Relaxed structures from a DFT study of these cases:
- (1-ethyl-1,4-cyclohexadiene)(ethylbenzene)ruthenium adsorbed on a full inhibitor layer of bis(dimethylamino)dimethylsilane (bound by SiMe2(NMe2)2 + H* → SiC4H12N* + C2H7N; 0.7 per nm²) on methylated amorphous SiO2 (a model of SiOCH), with 2.8 Si-CH3 and 1.4 OH per nm²
- the reaction O-H* + Ru(PhEt)(Et-chd) → O-Ru(PhEt)(Et-chd·H)* (Ru(PhEt)(Et-chd) = (1-ethyl-1,4-cyclohexadiene)(ethylbenzene)ruthenium) at a full inhibitor layer of bis(dimethylamino)dimethylsilane (bound by SiMe2(NMe2)2 + H* → SiC4H12N* + C2H7N; 0.7 per nm²) on methylated amorphous SiO2 (a model of SiOCH), with 2.8 Si-CH3 and 1.4 OH per nm²
- the reaction [C4H12NSi]* + Ru(PhEt)(Et-chd) → [C4H12NSi]Ru(PhEt)* + Et-chd (Ru(PhEt)(Et-chd) = (1-ethyl-1,4-cyclohexadiene)(ethylbenzene)ruthenium) at a full inhibitor layer of bis(dimethylamino)dimethylsilane (bound by SiMe2(NMe2)2 + H* → SiC4H12N* + C2H7N; 0.7 per nm²) on methylated amorphous SiO2 (a model of SiOCH), with 2.8 Si-CH3 and 1.4 OH per nm²
- the reaction Ru(PhEt)(Et-chd) → Ru(PhEt)* + Et-chd (Ru(PhEt)(Et-chd) = (1-ethyl-1,4-cyclohexadiene)(ethylbenzene)ruthenium) at a full inhibitor layer of bis(dimethylamino)dimethylsilane (bound by SiMe2(NMe2)2 + H* → SiC4H12N* + C2H7N; 0.7 per nm²) on methylated amorphous SiO2 (a model of SiOCH), with 2.8 Si-CH3 and 1.4 OH per nm²

They can include metastable forms and reference structures, such as a clean host or a free molecule. Learned potentials proposed many of the starting structures, and made any amorphous part.

A slab (C24H53NO56RuSi30), relaxed in r2SCAN+rVV10 with the first 34 atoms held:
165
Lattice="12.0481 0 0 -0.1842 12.0409 0 0 0 32.5" pbc="T T F"
H 6.495 8.504 6
H 1.397 2.37 6.221
H 5.891 4.253 6.189
H 11.44 11.547 6.236
O 0.269 11.591 6.618
O 0.771 2.226 6.933
O 8.161 3.645 7.092
H 10.633 4.226 7.212
Si 6.606 3.958 7.436
Si 6.571 8.685 7.449
Si 0.771 0.764 7.654
O 7.192 10.182 7.744
H 2.94 4.14 7.884
Si 9.444 3.98 8.027
O 5.941 2.668 8.148
O 7.549 7.546 8.092
O 5.076 8.57 8.086
O 2.237 0.405 8.21
O 6.488 5.182 8.481
O 9.145 0.083 8.704
O 11.695 0.874 8.784
O 9.067 5.368 8.81
O 3.884 10.753 8.875
O 9.703 2.679 8.951
Si 7.654 6.183 8.968
Si 7.948 10.878 9.001
Si 3.326 0.06 9.347
Si 10.2 1.178 9.301
Si 4.285 9.267 9.312
O 8.806 9.659 9.647
O 2.968 8.441 9.835
O 6.863 11.426 10.101
O 5.329 9.28 10.562
O 2.308 11.819 10.685
Si 3.023 4.284 9.319
O 3.061 5.882 9.438
O 4.476 1.158 9.664
Si 5.366 2.513 9.663
O 4.378 3.734 9.997
O 1.803 3.56 10.108
Si 2.869 7.01 10.542
O 7.325 6.382 10.55
O 6.542 2.656 10.776
O 10.358 1.103 10.903
O 1.407 6.754 11.194
Si 9.172 9.467 11.214
O 10.655 9.989 11.511
Si 1.326 3.289 11.634
O 11.757 3.279 11.559
O 4.123 7.037 11.585
O 9.063 3.203 11.729
O 8.995 7.943 11.66
Si 7.096 11.503 11.727
Si 10.462 2.38 11.904
Si 4.983 8.393 11.915
O 7.938 0.895 12.01
Si 7.624 2.476 11.967
Si 7.695 7.028 11.991
Si 1.955 0.264 12.116
O 8.151 10.353 12.102
O 1.946 1.894 12.211
O 0.274 11.786 12.324
O 6.407 7.923 12.511
O 1.814 4.547 12.568
Si 1.212 6.068 12.647
Si 11.387 10.579 12.819
O 5.895 11.343 12.815
O 4.032 9.26 12.901
O 8.076 6.04 13.202
O 11.759 5.979 13.235
O 2.658 11.56 13.239
O 10.693 1.856 13.408
O 0.169 9.317 13.402
O 7.143 2.876 13.462
O 1.938 7.151 13.634
O 10.359 11.251 13.89
H 9.95 8.323 14.05
Si 3.292 10.255 13.952
H 8.301 8.905 14.111
Si 1.087 8.367 14.343
Si 10.222 0.714 14.448
H 5.157 5.712 14.386
Si 5.833 11.463 14.474
C 9.024 8.281 14.624
O 8.641 0.932 14.691
Si 8.542 6.496 14.749
Si 7.369 1.967 14.815
H 4.705 8.111 14.84
O 6.059 0.992 14.891
Si 11.541 6.048 14.878
O 2.237 9.397 14.86
O 4.399 10.851 14.953
O 9.984 5.772 15.124
C 4.753 6.012 15.346
O 0.072 7.56 15.337
H 8.063 10.63 15.256
H 1.461 1.786 15.452
H 0.116 3.766 15.473
H 6.757 9.452 15.504
C 7.015 10.511 15.499
H 2.983 0.896 15.575
H 1.53 4.836 15.612
C 4.541 7.373 15.606
H 9.229 8.718 15.601
O 11.026 0.954 15.816
C 0.453 4.761 15.777
O 7.511 6.016 15.836
C 2.105 1.23 16.135
H 4.781 3.983 16.111
C 7.627 2.953 16.329
H 8.671 3.275 16.346
C 4.582 5.022 16.342
H 7.028 3.858 16.396
H 6.852 10.894 16.514
N 1.393 0.087 16.688
H 11.121 9.891 16.669
H 0.265 4.865 16.849
H 2.46 1.924 16.916
C 4.213 7.747 16.926
H 2.964 11.034 17.022
Si 11.773 0.253 17.099
H 7.455 2.323 17.206
Ru 6.039 6.549 17.163
H 4.09 8.795 17.167
H 9.52 7.257 17.265
H 7.629 8.855 17.404
C 10.859 10.617 17.443
H 9.767 10.693 17.471
H 8.887 5.064 17.623
C 2.058 11.332 17.558
C 4.177 5.387 17.656
C 3.962 6.755 17.922
C 7.578 7.916 17.947
H 1.541 10.421 17.869
H 1.963 3.764 18.035
C 8.876 7.166 18.139
H 11.838 2.424 18.267
H 4.436 3.42 18.412
H 11.176 10.211 18.407
C 11.481 1.422 18.521
C 8.59 5.686 18.464
H 5.639 9.671 18.51
H 2.372 11.88 18.463
C 3.942 4.348 18.712
C 7.11 5.563 18.735
H 10.416 1.505 18.757
C 2.452 4.099 18.95
H 6.771 4.539 18.903
H 3.678 7.057 18.923
C 6.567 7.787 18.917
H 9.414 7.65 18.965
H 1.95 5.011 19.281
H 9.164 5.364 19.345
H 12.001 1.101 19.427
C 5.77 8.984 19.352
H 4.413 4.67 19.645
H 2.306 3.333 19.713
H 4.773 8.703 19.705
C 6.709 6.573 19.808
H 7.498 10.032 20.15
H 5.751 6.335 20.279
C 6.509 9.709 20.482
H 7.452 6.694 20.618
H 5.953 10.59 20.808
H 6.643 9.057 21.347

A slab (C16H41NO56RuSi30), relaxed in r2SCAN+rVV10 with the first 34 atoms held:
145
Lattice="12.0481 0 0 -0.1842 12.0409 0 0 0 32.5" pbc="T T F"
H 6.495 8.504 6
H 1.397 2.37 6.221
H 5.891 4.253 6.189
H 11.44 11.547 6.236
O 0.269 11.591 6.618
O 0.771 2.226 6.933
O 8.161 3.645 7.092
H 10.633 4.226 7.212
Si 6.606 3.958 7.436
Si 6.571 8.685 7.449
Si 0.771 0.764 7.654
O 7.192 10.182 7.744
H 2.94 4.14 7.884
Si 9.444 3.98 8.027
O 5.941 2.668 8.148
O 7.549 7.546 8.092
O 5.076 8.57 8.086
O 2.237 0.405 8.21
O 6.488 5.182 8.481
O 9.145 0.083 8.704
O 11.695 0.874 8.784
O 9.067 5.368 8.81
O 3.884 10.753 8.875
O 9.703 2.679 8.951
Si 7.654 6.183 8.968
Si 7.948 10.878 9.001
Si 3.326 0.06 9.347
Si 10.2 1.178 9.301
Si 4.285 9.267 9.312
O 8.806 9.659 9.647
O 2.968 8.441 9.835
O 6.863 11.426 10.101
O 5.329 9.28 10.562
O 2.308 11.819 10.685
Si 3.021 4.282 9.322
O 3.035 5.879 9.454
O 4.475 1.161 9.664
Si 5.367 2.515 9.665
O 4.385 3.743 9.992
O 1.814 3.539 10.11
O 7.302 6.397 10.53
Si 2.86 7.014 10.555
O 6.539 2.656 10.786
O 10.345 1.093 10.903
O 1.398 6.764 11.22
Si 9.196 9.493 11.209
O 11.76 3.262 11.541
O 10.678 9.994 11.53
Si 1.329 3.272 11.636
O 4.127 7.039 11.582
O 9.013 7.961 11.637
O 9.063 3.199 11.724
Si 7.093 11.502 11.732
Si 10.462 2.373 11.902
Si 7.698 7.069 11.931
Si 4.983 8.395 11.926
O 7.919 0.898 12.043
Si 7.622 2.482 11.98
Si 1.971 0.25 12.131
O 8.169 10.365 12.098
O 1.957 1.884 12.219
O 0.286 11.785 12.348
O 6.425 7.928 12.502
O 1.797 4.541 12.566
Si 1.195 6.058 12.666
O 5.905 11.311 12.825
O 4.049 9.234 12.938
Si 11.388 10.594 12.852
O 8.139 6.039 13.096
O 2.668 11.521 13.24
O 11.745 5.949 13.282
O 10.696 1.869 13.407
O 7.165 2.913 13.479
O 0.145 9.325 13.466
O 1.916 7.137 13.657
O 10.337 11.278 13.892
Si 3.31 10.233 13.988
H 10.058 8.418 14.138
H 8.389 8.97 14.11
Si 1.084 8.36 14.379
Si 10.242 0.746 14.478
Si 5.85 11.45 14.489
Si 8.631 6.552 14.572
C 9.086 8.315 14.619
O 8.672 1.01 14.761
Si 7.366 1.997 14.839
O 6.086 0.988 14.869
Si 11.559 6.015 14.932
O 2.252 9.369 14.886
O 4.412 10.859 14.968
O 9.953 5.747 15.133
H 6.721 5.599 15.213
H 8.087 10.654 15.286
H 1.503 1.793 15.444
O 0.064 7.533 15.365
H 1.494 4.698 15.528
H 6.804 9.445 15.517
C 7.04 10.509 15.52
H 0.004 3.729 15.589
O 7.425 6.125 15.607
H 3.055 0.983 15.689
H 9.195 8.636 15.656
O 11.088 0.964 15.811
C 0.439 4.706 15.813
C 2.127 1.287 16.183
C 7.502 3.015 16.363
H 8.577 3.399 16.443
H 6.759 3.808 16.45
H 6.864 10.871 16.539
H 11.183 9.905 16.607
N 1.437 0.117 16.709
H 0.374 4.858 16.891
H 2.392 2.016 16.966
Si 11.813 0.255 17.112
H 3.014 11.081 17.094
H 7.368 2.359 17.227
Ru 8.883 5.178 17.233
C 10.908 10.605 17.398
H 9.815 10.671 17.421
C 2.101 11.388 17.61
H 10.661 7.303 17.822
H 1.587 10.483 17.938
H 5.475 7.687 17.984
H 11.758 2.417 18.298
C 9.867 6.711 18.276
H 11.22 10.173 18.351
C 11.463 1.393 18.54
H 2.397 11.959 18.504
H 5.091 6.087 18.618
H 10.394 1.415 18.768
H 11.253 5.025 18.821
C 10.234 5.394 18.78
C 5.263 7.129 18.898
C 8.756 7.44 18.911
H 8.792 8.518 19.045
C 7.837 5.248 19.055
H 6.963 4.626 19.242
C 9.13 4.612 19.204
C 7.7 6.698 19.304
H 4.34 7.515 19.334
H 11.993 1.089 19.446
H 9.244 3.586 19.537
C 6.435 7.248 19.879
H 6.582 8.299 20.146
H 6.182 6.715 20.803

A slab (C8H31NO56Si30), relaxed in r2SCAN+rVV10 with the first 34 atoms held:
126
Lattice="12.0481 0 0 -0.1842 12.0409 0 0 0 27.5" pbc="T T F"
H 6.495 8.504 6
H 1.397 2.37 6.221
H 5.891 4.253 6.189
H 11.44 11.547 6.235
O 0.269 11.591 6.618
O 0.771 2.226 6.933
O 8.161 3.645 7.092
H 10.633 4.226 7.212
Si 6.606 3.958 7.436
Si 6.571 8.685 7.449
Si 0.771 0.764 7.654
O 7.192 10.182 7.743
H 2.94 4.14 7.884
Si 9.444 3.98 8.027
O 5.941 2.668 8.148
O 7.549 7.546 8.092
O 5.076 8.57 8.086
O 2.237 0.405 8.21
O 6.488 5.182 8.481
O 9.145 0.083 8.704
O 11.695 0.874 8.784
O 9.067 5.368 8.81
O 3.884 10.753 8.875
O 9.703 2.679 8.951
Si 7.654 6.183 8.968
Si 7.948 10.878 9
Si 3.326 0.06 9.347
Si 10.2 1.178 9.301
Si 4.285 9.267 9.312
O 8.806 9.659 9.647
O 2.968 8.441 9.835
O 6.863 11.426 10.101
O 5.329 9.28 10.562
O 2.308 11.819 10.685
Si 3.017 4.299 9.331
O 3.013 5.894 9.469
O 4.472 1.164 9.662
Si 5.368 2.514 9.671
O 4.387 3.747 9.989
O 1.805 3.599 10.151
O 7.304 6.463 10.516
Si 2.848 7.024 10.581
O 6.532 2.622 10.818
O 10.323 1.087 10.902
Si 9.202 9.48 11.213
O 1.405 6.792 11.289
O 11.725 3.264 11.53
O 10.679 10.028 11.48
O 4.133 7.033 11.584
Si 1.296 3.316 11.665
O 9.018 7.966 11.719
Si 7.094 11.467 11.715
Si 10.463 2.339 11.918
O 9.037 3.16 11.858
Si 4.968 8.401 11.918
Si 7.581 2.41 12.04
Si 7.673 7.09 11.951
Si 2.003 0.296 12.131
O 7.938 0.845 12.066
O 8.173 10.347 12.097
O 1.965 1.931 12.214
O 0.312 11.837 12.329
O 6.408 7.964 12.517
O 1.68 4.575 12.645
O 5.864 11.269 12.745
Si 1.153 6.122 12.752
Si 11.431 10.612 12.784
O 3.977 9.25 12.868
O 7.998 5.96 13.034
O 0.277 9.362 13.284
O 2.735 11.617 13.259
O 10.753 1.83 13.406
O 11.693 6.131 13.357
O 7.091 2.751 13.549
O 1.928 7.171 13.741
H 9.226 3.888 13.763
O 10.4 11.247 13.88
Si 3.355 10.283 13.956
Si 1.134 8.481 14.341
Si 5.969 11.243 14.41
Si 10.349 0.712 14.503
O 9.172 4.289 14.64
Si 8.496 5.778 14.575
H 7.078 9.11 14.679
H 8.28 10.39 14.735
O 6.245 0.72 14.939
O 8.801 1.011 14.865
Si 7.399 1.858 14.92
Si 11.291 6.492 14.933
O 9.701 6.823 14.949
O 2.264 9.499 14.88
O 4.531 10.717 14.949
C 7.274 10.118 15.044
H 6.228 5.462 15.435
O 0.056 7.863 15.378
H 11.466 4.17 15.738
C 7.094 6.056 15.727
H 6.805 7.108 15.696
O 11.296 0.903 15.767
H 2.81 0.689 15.896
H 0.862 5.125 16.129
C 11.819 5.146 16.07
H 7.229 10.104 16.136
C 7.237 2.77 16.503
H 6.323 3.363 16.531
H 2.077 2.958 16.653
H 8.088 3.412 16.715
H 7.352 5.814 16.759
H 2.076 11.318 16.817
C 2.526 0.33 16.896
H 0.025 10.236 16.868
H 11.441 5.328 17.079
Si 11.855 0.614 17.299
H 7.161 2.017 17.292
H 3.418 0.401 17.53
N 1.438 1.105 17.466
H 10.465 10.527 17.499
C 1.805 2.499 17.616
C 11.511 10.828 17.593
H 0.986 3.077 18.045
H 10.713 2.659 18.11
H 2.671 2.595 18.282
H 9.749 1.218 18.393
C 10.767 1.615 18.427
H 11.854 10.547 18.591
H 11.105 1.588 19.464

A slab (C16H41NO56RuSi30), relaxed in r2SCAN+rVV10 with the first 34 atoms held:
145
Lattice="12.0481 0 0 -0.1842 12.0409 0 0 0 32.5" pbc="T T F"
H 6.495 8.504 6
H 1.397 2.37 6.221
H 5.891 4.253 6.189
H 11.44 11.547 6.236
O 0.269 11.591 6.618
O 0.771 2.226 6.933
O 8.161 3.645 7.092
H 10.633 4.226 7.212
Si 6.606 3.958 7.436
Si 6.571 8.685 7.449
Si 0.771 0.764 7.654
O 7.192 10.182 7.744
H 2.94 4.14 7.884
Si 9.444 3.98 8.027
O 5.941 2.668 8.148
O 7.549 7.546 8.092
O 5.076 8.57 8.086
O 2.237 0.405 8.21
O 6.488 5.182 8.481
O 9.145 0.083 8.704
O 11.695 0.874 8.784
O 9.067 5.368 8.81
O 3.884 10.753 8.875
O 9.703 2.679 8.951
Si 7.654 6.183 8.968
Si 7.948 10.878 9.001
Si 3.326 0.06 9.347
Si 10.2 1.178 9.301
Si 4.285 9.267 9.312
O 8.806 9.659 9.647
O 2.968 8.441 9.835
O 6.863 11.426 10.101
O 5.329 9.28 10.562
O 2.308 11.819 10.685
Si 3.016 4.298 9.331
O 3.019 5.894 9.461
O 4.473 1.162 9.661
Si 5.367 2.512 9.668
O 4.383 3.742 9.991
O 1.799 3.61 10.155
O 7.31 6.46 10.518
Si 2.85 7.021 10.574
O 6.541 2.616 10.803
O 10.324 1.088 10.905
Si 9.2 9.484 11.213
O 1.404 6.791 11.276
O 11.726 3.255 11.546
O 10.67 10.05 11.48
O 4.135 7.026 11.578
Si 1.296 3.321 11.67
O 9.026 7.967 11.718
Si 7.091 11.465 11.714
Si 10.465 2.329 11.939
O 9.039 3.153 11.869
Si 4.974 8.392 11.911
Si 7.581 2.408 12.032
Si 7.684 7.087 11.952
Si 2.001 0.304 12.129
O 7.935 0.84 12.074
O 8.16 10.337 12.097
O 1.977 1.937 12.21
O 0.309 11.852 12.339
O 6.411 7.954 12.515
O 1.676 4.584 12.647
Si 1.147 6.13 12.742
O 5.855 11.267 12.737
Si 11.407 10.64 12.791
O 3.98 9.242 12.858
O 8.018 5.962 13.038
O 2.742 11.623 13.25
O 11.685 6.148 13.344
O 0.246 9.384 13.296
O 10.748 1.836 13.436
O 7.057 2.758 13.526
O 1.914 7.19 13.725
H 9.233 3.874 13.817
Si 3.354 10.281 13.931
O 10.36 11.274 13.867
Si 1.117 8.495 14.33
Si 5.964 11.24 14.399
Si 10.328 0.726 14.544
Si 8.494 5.784 14.588
H 7.1 9.12 14.637
O 9.131 4.281 14.687
H 8.28 10.417 14.759
O 6.227 0.716 14.93
O 8.776 1.073 14.894
Si 7.354 1.885 14.908
Si 11.304 6.492 14.929
O 2.261 9.505 14.858
O 4.525 10.709 14.939
O 9.713 6.81 14.967
C 7.271 10.121 15.036
H 6.21 5.53 15.436
O 0.055 7.872 15.382
H 11.521 4.164 15.726
C 7.084 6.116 15.719
H 6.817 7.172 15.651
O 11.258 0.829 15.827
H 3.177 1.501 15.906
C 11.877 5.145 16.038
H 0.922 5.121 16.055
H 7.204 10.075 16.126
H 3.151 3.247 16.158
H 6.07 3.35 16.348
C 7.034 2.844 16.439
C 3.022 2.277 16.658
H 7.8 3.571 16.683
H 2.738 10.791 16.71
H 7.327 5.903 16.76
H 11.537 5.33 17.06
N 1.684 2.169 17.202
H 4.934 0.212 17.284
H 6.946 2.134 17.265
H 8.938 11.56 17.335
H 3.815 2.186 17.422
H 0.52 9.938 17.403
Si 11.263 0.734 17.506
H 10.234 10.378 17.498
H 9.285 2.195 17.705
H 10.74 3.183 17.698
C 2.411 10.942 17.726
C 9.88 11.35 17.852
H 5.177 10.738 18.013
C 10.31 2.256 18.077
C 1.144 10.455 18.121
C 4.755 11.725 18.242
C 1.512 2.814 18.438
Ru 1.36 0.558 18.47
H 0.711 3.559 18.464
C 3.334 11.495 18.676
H 6.848 0.482 18.854
H 2.421 3.192 18.928
H 9.656 11.263 18.918
C 5.832 0.398 19.243
H 10.269 2.312 19.168
H 0.982 2.082 19.278
C 0.687 10.692 19.445
H 5.469 1.408 19.454
H 11.753 10.37 19.759
C 2.861 11.758 19.957
H 5.708 11.897 20.188
C 1.509 11.449 20.31
H 3.683 0.205 20.683
H 1.145 11.706 21.297
